Relaxed structures from a DFT study of these cases:
- an O vacancy with 2 N in place of 2 O beside it near the interface of amorphous SiO2 on amorphous InGaZnO4 (model 2)
- an O vacancy near the interface of amorphous SiO2 on amorphous InGaZnO4 (model 2)

They can include metastable forms and reference structures, such as a clean host or a free molecule. Learned potentials proposed many of the starting structures, and made any amorphous part.

A periodic cell (Ga20In20O150Si35Zn20), relaxed in r2SCAN:
245
Lattice="11 0 0 0 11 0 0 0 26.7144" pbc="T T T"
In 8.37 5.757 0.097
In 10.965 9.018 0.079
O 6.959 1.426 0.17
O 3.499 9.035 0.159
Zn 8.999 1.146 0.251
O 7.223 3.927 0.547
Zn 10.703 3.501 0.631
O 6.682 6.886 0.745
O 6.777 9.464 0.915
Zn 5.871 0.149 0.999
O 9.719 10.534 1.009
Ga 2.519 10.499 1.115
Zn 2.636 7.542 1.247
O 9.704 7.803 1.308
Zn 2.334 2.531 1.741
O 3.931 6.22 1.694
O 4.201 0.032 1.806
O 9.514 2.395 1.805
O 1.416 9.156 1.821
O 0.998 4.051 2.031
O 9.048 5.314 2.1
O 1.597 0.83 2.165
In 8.464 9.225 2.285
Zn 10.672 6.552 2.372
Zn 10.536 0.716 2.464
In 7.867 3.425 2.606
In 5.694 6.644 2.595
O 1.463 6.815 2.947
O 3.508 3.31 2.985
In 2.809 5.226 3.198
O 6.568 2.002 3.394
O 7.438 7.634 3.457
Ga 4.538 10.252 3.478
Ga 1.599 8.568 3.646
O 8.906 10.823 3.557
O 6.721 5.059 3.652
O 3.506 8.745 3.713
In 0.029 3.594 3.809
Ga 8.462 5.972 3.848
O 6.34 10.191 3.767
Zn 4.785 2.394 4.057
Zn 1.894 0.8 4.254
O 0.151 1.624 4.274
O 9.117 4.057 4.411
O 4.407 6.246 4.415
O 10.04 6.742 4.413
O 3.827 0.617 4.502
Ga 7.331 0.673 4.463
O 0.889 9.994 4.622
O 1.502 4.626 5.102
Zn 6.86 8.679 5.113
Zn 10.05 0.088 5.164
Ga 5.693 5.141 5.343
Ga 3.692 7.705 5.451
O 4.51 3.653 5.637
O 1.766 7.758 5.556
O 8.615 1.361 5.676
O 4.994 9.009 5.968
In 0.183 6.323 6.136
O 6.625 6.741 6.112
O 8.278 9.569 6.104
O 6.151 0.957 6.238
Ga 2.715 3.614 6.164
O 2.366 1.788 6.331
O 6.999 4.222 6.404
In 4.272 0.068 6.519
In 9.026 3.271 6.456
Ga 1.06 9.451 6.463
O 10.95 10.94 6.934
O 3.981 6.638 7.014
O 9.496 5.322 7.055
Zn 7.847 0.397 7.309
Zn 6.138 2.684 7.267
Ga 7.709 5.803 7.31
O 2.655 9.877 7.272
Ga 0.866 1.435 7.411
O 10.89 2.995 7.447
O 10.828 8.304 7.442
Zn 5.56 7.749 7.48
Ga 9.009 8.826 7.582
O 2.656 4.112 7.962
O 8.018 2.278 8.153
O 1.061 6.121 8.173
Ga 2.966 6.015 8.371
O 8.173 7.393 8.377
O 4.406 0.594 8.596
Zn 0.548 4.301 8.7
O 8.335 10.115 8.789
Zn 3.328 2.453 8.856
O 5.342 3.057 8.982
O 7.164 5.223 9.042
O 1.636 1.405 9.091
O 5.382 8.703 9.06
Ga 0.617 7.795 9.225
In 3.516 9.695 9.176
O 2.551 7.729 9.549
Ga 8.573 2.693 9.841
O 4.147 5.737 9.808
Ga 8.71 6.1 9.819
Ga 5.639 4.631 9.902
O 0.468 9.551 10.032
Zn 9.79 10.541 10.032
O 9.919 1.473 10.184
O 10.304 7.036 10.245
O 9.361 4.344 10.312
In 7.016 8.895 10.29
In 5.265 1.318 10.43
Ga 0.651 1.937 10.523
O 1.018 3.796 10.73
O 3.65 2.589 10.844
O 7.3 2.093 11.097
Ga 3.681 7.056 11.137
O 3.454 10.562 11.062
O 7.856 7.075 11.172
O 6.056 10.573 11.31
O 8.698 9.696 11.528
Ga 2.713 3.887 11.629
O 5.882 4.7 11.736
In 1.536 10.078 11.741
Zn 10.498 4.635 11.916
O 5.28 7.829 11.872
O 0.886 1.075 12.106
O 2.957 5.649 12.22
In 9.635 7.898 12.239
O 2.682 8.232 12.283
In 7.59 0.345 12.449
Zn 6.91 3.353 12.656
In 4.379 9.617 12.748
In 6.669 6.37 12.764
O 10.76 6.255 12.857
Zn 1.44 7.007 13.164
O 0.273 9.033 13.293
O 2.532 3.393 13.398
O 6.161 1.811 13.491
O 8.046 4.695 13.549
O 10.313 3.426 13.616
O 8.148 7.534 13.828
O 2.412 10.462 13.798
O 8.952 0.686 13.856
In 0.919 2.064 13.902
In 3.433 5.035 14.25
O 5.589 10.446 14.186
O 5.249 6.175 14.399
Si 1.109 9.82 14.48
Si 9.149 4.061 14.586
Si 5.592 0.961 14.758
O 0.141 0.036 15.002
O 2.146 6.461 15.078
Si 9.497 10.945 15.15
O 4.131 1.5 15.228
O 8.95 9.452 15.337
O 8.285 2.991 15.45
Si 8.144 8.065 15.354
O 4.001 8.2 15.6
O 1.624 2.453 15.737
Si 5.273 7.198 15.692
O 1.407 8.874 15.748
O 9.832 4.984 15.757
O 6.574 8.113 15.782
Si 2.497 7.729 16.044
O 6.57 1.119 16.056
Si 3.149 2.382 16.14
O 3.866 3.952 16.149
O 9.16 0.743 16.506
Si 7.96 1.82 16.506
O 8.828 7.195 16.514
O 5.076 6.191 16.948
Si 9.375 5.799 17.086
Si 4.635 4.715 17.423
O 2.532 7.486 17.627
O 3.157 1.923 17.676
O 5.9 3.86 17.864
O 8.223 5.024 17.918
O 7.947 2.38 18.02
O 10.535 6.142 18.163
O 0.735 0.753 18.41
Si 7.379 3.795 18.53
O 3.615 4.804 18.646
Si 2.005 1.743 18.791
Si 2.557 7.891 19.194
O 1.381 3.157 19.264
O 9.85 9.749 19.264
O 2.975 9.427 19.458
Si 10.841 0.025 19.567
Si 10.835 6.521 19.719
O 1.11 7.506 19.776
O 2.878 1.054 19.973
O 3.629 7.014 20.008
O 7.345 3.833 20.14
Si 3.78 5.423 20.145
O 9.915 1.112 20.357
O 9.67 7.4 20.444
O 0.11 5.12 20.51
Si 2.545 10.576 20.53
Si 9.274 8.965 20.613
O 0.947 10.479 20.632
Si 1.243 3.963 20.663
O 5.242 5.212 20.724
O 2.64 4.71 21.031
O 7.682 9.028 20.975
Si 6.472 4.42 21.377
Si 9.381 0.569 21.8
O 0.973 2.84 21.795
O 9.808 9.957 21.843
O 7.758 0.52 21.898
O 3.18 10.457 21.981
Si 7.226 9.996 22.231
O 5.842 3.225 22.261
O 7.323 5.447 22.257
O 5.635 9.861 22.327
O 10.023 1.497 22.95
Si 4.382 10.59 23.029
Si 0.446 2.246 23.194
O 4.852 1.085 23.4
O 9.598 4.968 23.411
O 8.787 7.385 23.374
Si 8.236 5.857 23.526
Si 5.284 2.615 23.629
O 7.828 9.718 23.72
O 1.364 1.199 24.044
O 3.93 3.35 24.197
O 0.455 3.465 24.239
O 0.916 5.993 24.293
Si 8.85 8.645 24.393
O 3.863 9.895 24.381
Si 10.755 4.878 24.511
O 6.438 2.802 24.765
O 3.194 7.333 24.819
O 10.289 9.147 24.849
O 7.529 5.612 24.928
Si 2.03 6.362 25.408
Si 3.977 8.644 25.386
O 5.56 8.311 25.462
Si 1.184 1.253 25.672
Si 3.44 3.51 25.73
O 8.138 8.161 25.799
O 2.728 4.945 25.928
O 10.208 4.892 26.059
O 10.764 1.82 26.21
O 2.36 2.347 26.268
O 1.51 10.792 26.276
Si 6.346 2.888 26.388
O 1.274 7.135 26.608
Si 6.717 8.235 26.558
O 4.74 3.164 26.682
